Relaxed surfaces of Sr2Mn2O2MgP2 (I-4m2)

Miller indices refer to the conventional cell with roughly a = 4.1 Å, c = 18.2 Å. A slab's termination, or an adsorbate's site, needn't be the most stable one. Unless it was free, the lattice is the bulk crystal's, which may come from another functional.

A (001) slab (4 Mg, 8 Mn, 8 O, 8 P and 8 Sr atoms), relaxed in r2SCAN with the first 22 atoms held:
36
Lattice="5.8104 0 0 0 5.8104 0 0 0 33.9318" pbc="T T F"
Mg 1.453 1.453 12.333
Mn 4.358 1.453 12.333
Mn 1.453 4.358 12.333
Mg 4.358 4.358 12.333
P 2.905 0 13.826
P 0 2.905 13.826
Sr 0 0 15.332
Sr 2.905 2.905 15.332
Mn 2.905 0 16.966
O 1.453 1.453 16.966
O 4.358 1.453 16.965
Mn 0 2.905 16.966
O 1.453 4.358 16.965
O 4.358 4.358 16.966
Sr 0 0 18.6
Sr 2.905 2.905 18.6
P 2.905 0 20.106
P 0 2.905 20.106
Mn 1.453 1.453 21.599
Mg 4.358 1.453 21.599
Mg 1.453 4.358 21.599
Mn 4.358 4.358 21.599
Mn 2.905 2.905 7.454
O 1.671 1.671 7.927
O 4.14 4.14 7.927
Sr 2.905 0 9.198
Sr 0 2.905 9.198
P 0 0 10.842
P 2.905 2.905 10.89
P 0 0 23.042
P 2.905 2.905 23.09
Sr 2.905 0 24.734
Sr 0 2.905 24.734
O 4.576 1.234 26.005
O 1.234 4.576 26.005
Mn 0 0 26.478

A (001) slab (2 Mg, 4 Mn, 4 O, 4 P and 4 Sr atoms, net moment 0.5 μB), relaxed in r2SCAN with the first 9 atoms held:
18
Lattice="4.1086 0 0 0 4.1086 0 0 0 32.4242" pbc="T T F"
Sr 0 0 12.191
O 2.054 0 13.824
O 0 2.054 13.826
Mn 2.054 2.054 13.825
Sr 0 0 15.459
P 2.054 2.054 16.965
Mg 2.054 0 18.458
Mn 0 2.054 18.458
P 0 0 19.95
P 0 0 8.012
Mn 2.054 0 9.247
Mg 0 2.054 9.259
P 2.054 2.054 10.794
Sr 2.054 2.054 21.413
Mn 0 0 23.089
O 2.054 0 23.123
O 0 2.054 23.123
Sr 2.054 2.054 24.667

A (106) slab (9 Mg, 18 Mn, 18 O, 18 P and 18 Sr atoms, net moment 3.7 μB), relaxed in r2SCAN with the first 36 atoms held:
81
Lattice="4.1086 0 0 0 30.8396 0 0 0 29.0497" pbc="T T F"
Mn 2.054 1.783 12.637
O 0 9.493 12.638
Mg 2.054 17.202 12.637
P 2.054 19.741 12.596
Sr 0 22.288 12.566
O 0 24.912 12.637
Mn 2.054 24.912 12.637
Sr 0 27.536 12.709
P 2.054 30.083 12.679
P 0 2.679 13.83
Sr 2.054 5.227 13.8
Mg 0 0.141 13.872
Mn 0 7.85 13.872
O 2.054 7.85 13.871
Sr 2.054 10.474 13.944
P 0 13.022 13.913
Mn 0 15.56 13.872
O 2.054 23.271 13.872
Sr 0 19.004 15.035
O 0 6.209 15.107
Mg 2.054 13.918 15.106
P 2.054 16.457 15.065
O 0 21.628 15.106
Mn 2.054 21.628 15.106
P 2.054 26.799 15.148
Mn 2.054 29.338 15.106
Sr 0 24.252 15.178
Sr 2.054 1.942 16.269
Mn 0 4.566 16.341
O 2.054 4.566 16.34
Mn 0 12.276 16.341
O 2.054 19.986 16.341
Mg 0 27.696 16.341
P 0 30.235 16.299
Sr 2.054 7.19 16.412
P 0 9.737 16.382
P 2.054 6.175 7.866
Mn 2.054 8.549 7.891
P 0 9.509 8.829
Mg 0 6.851 8.942
Sr 2.054 11.919 8.988
P 0 19.879 9.014
Mn 0 22.271 9.121
O 2.054 14.37 9.185
Mn 0 14.681 9.391
Mn 2.054 5.114 10.098
Mg 2.054 20.586 10.115
P 2.054 23.25 10.063
Sr 0 25.651 10.159
O 0 12.741 10.304
O 0 28.131 10.305
P 2.054 2.697 10.372
Mn 2.054 28.462 10.511
Sr 2.054 8.48 11.305
Mn 0 18.857 11.256
Mg 0 3.47 11.37
P 0 6.052 11.406
Mn 0 11.094 11.405
O 2.054 11.12 11.449
P 0 16.271 11.516
O 2.054 26.535 11.476
Sr 2.054 13.765 11.614
Mg 2.054 10.648 17.516
P 2.054 13.148 17.505
Sr 0 15.672 17.496
O 0 2.965 17.628
O 0 18.415 17.564
Mn 2.054 18.402 17.555
Sr 0 21.06 17.606
Mn 2.054 26.056 17.617
P 2.054 23.509 17.754
Sr 2.054 29.466 18.746
Mn 0 1.358 18.813
O 2.054 1.379 18.808
Sr 2.054 3.971 18.817
Mg 0 24.455 18.839
P 0 26.955 18.756
O 2.054 16.938 18.873
Sr 0 17.922 19.939
O 0 30.749 20.129
Sr 2.054 0.906 21.199

A (116) slab (5 Mg, 10 Mn, 10 O, 10 P and 10 Sr atoms), relaxed in r2SCAN:
45
Lattice="5.8104 0 0 0 12.7204 0 0 0 25.9813" pbc="T T F"
Sr 5.583 3.191 7.833
O 4.745 1.127 8.013
Mg 1.409 6.547 8.584
P 2.824 4.387 8.676
Mn 4.221 6.522 8.891
P 2.933 8.5 8.903
Mn 5.807 0.022 9.038
Sr 2.995 0.943 9.721
Sr 5.803 9.516 9.724
O 1.399 11.739 9.907
O 4.424 11.681 10.007
Mn 2.902 10.524 10.652
Mg 4.319 4.335 10.801
Mn 1.457 4.369 10.798
P 5.801 6.397 10.764
P 0.029 2.286 10.895
Sr 2.887 7.508 11.919
O 1.392 9.679 11.959
O 4.409 9.66 11.979
Sr 0.007 11.862 12.082
P 2.918 4.431 12.893
Mg 1.473 2.379 12.991
Mn 4.371 2.379 12.991
Mn 5.795 8.739 12.991
P 2.918 0.327 13.088
Sr 0.007 5.616 13.899
O 1.392 7.8 14.022
O 4.409 7.819 14.003
Sr 2.887 9.971 14.062
P 0.029 2.472 15.087
Mn 1.457 0.389 15.183
Mg 4.319 0.423 15.18
P 5.801 11.082 15.218
Mn 2.902 6.955 15.329
O 4.424 5.798 15.974
O 1.399 5.74 16.074
Sr 2.995 3.815 16.26
Sr 5.803 7.963 16.258
Mn 5.807 4.736 16.944
P 2.933 8.978 17.078
Mn 4.221 10.956 17.09
P 2.824 0.371 17.306
Mg 1.409 10.932 17.397
O 4.745 3.631 17.968
Sr 5.583 1.567 18.148

A (107) slab (10 Mg, 20 Mn, 20 O, 20 P and 20 Sr atoms, net moment 2 μB), relaxed in r2SCAN with the first 36 atoms held:
90
Lattice="8.2171 0 0 -2.0543 17.1065 0 0 0 26.5266" pbc="T T F"
O 2.054 1.565 11.299
O 6.163 1.565 11.299
Mg 0 9.254 11.855
Mg 4.109 9.254 11.855
P 0 11.79 11.997
P 4.109 11.79 11.997
Sr 2.054 14.332 12.151
Sr 6.163 14.332 12.151
Mn 0 16.944 12.411
O 2.054 16.944 12.411
Mn 4.109 16.944 12.411
O 6.163 16.944 12.411
Sr 0 2.45 12.672
Sr 4.109 2.45 12.672
P 2.054 4.992 12.826
P 6.163 4.992 12.826
Mn 2.054 7.528 12.968
Mn 6.163 7.528 12.968
O 0 15.218 13.525
O 4.109 15.218 13.525
Mg 0 5.801 14.08
Mg 4.109 5.801 14.08
P 0 8.336 14.222
P 4.109 8.336 14.222
Sr 2.054 10.879 14.376
Sr 6.163 10.879 14.376
Mn 0 13.49 14.637
O 2.054 13.49 14.636
Mn 4.109 13.49 14.637
O 6.163 13.49 14.636
Sr 2.054 16.102 14.898
Sr 6.163 16.102 14.898
P 2.054 1.539 15.051
P 6.163 1.539 15.051
Mn 2.054 4.074 15.193
Mn 6.163 4.074 15.193
Sr -0.032 4.354 7.889
O -0.007 6.958 8.046
O 4.108 7.116 8.167
Mn 2.087 6.901 8.318
Mn 6.126 6.911 8.313
Sr 0 9.452 8.276
Sr 4.106 9.516 8.283
P 2.049 11.892 8.41
P 6.166 11.894 8.409
Mn 2.057 14.397 8.599
Mn 6.159 14.397 8.597
O 1.916 5.113 9.184
O 6.296 5.122 9.188
Mg -0.001 12.726 9.588
Mg 4.108 12.721 9.595
P 0.001 15.327 9.572
P 4.105 15.301 9.611
Sr -0.025 0.632 9.957
Sr 4.131 0.662 9.96
O 0.018 3.24 10.141
Mn 6.144 3.29 10.171
O 4.103 3.222 10.282
Mn 2.071 3.391 10.337
Sr 4.125 5.734 10.33
P 2.046 8.482 10.55
P 6.169 8.488 10.548
Sr -0.011 5.962 10.638
Mn 2.051 11.021 10.771
Mn 6.166 11.023 10.77
O -0.004 11.769 15.814
O 4.113 11.779 15.822
Mg -0.047 2.306 16.351
Mg 4.155 2.307 16.35
P 0.047 4.829 16.44
P 4.062 4.83 16.44
Mn -0.006 9.984 16.74
Mn 4.115 9.987 16.747
O 6.161 10.141 16.729
O 2.057 10.152 16.715
Sr 2.057 7.573 16.858
Sr 6.161 7.512 17.001
Sr 2.059 12.651 17.044
Sr 6.158 12.653 17.045
Mn 2.054 0.461 17.382
P 0 15.018 17.355
P 4.109 15.07 17.429
Mn 6.163 0.59 17.562
O 0.008 8.437 17.672
O 4.1 8.441 17.678
Mg 2.028 15.919 18.529
Mg 6.189 15.919 18.529
P 0.072 1.273 18.647
P 4.036 1.274 18.645
Sr 2.055 3.566 18.63
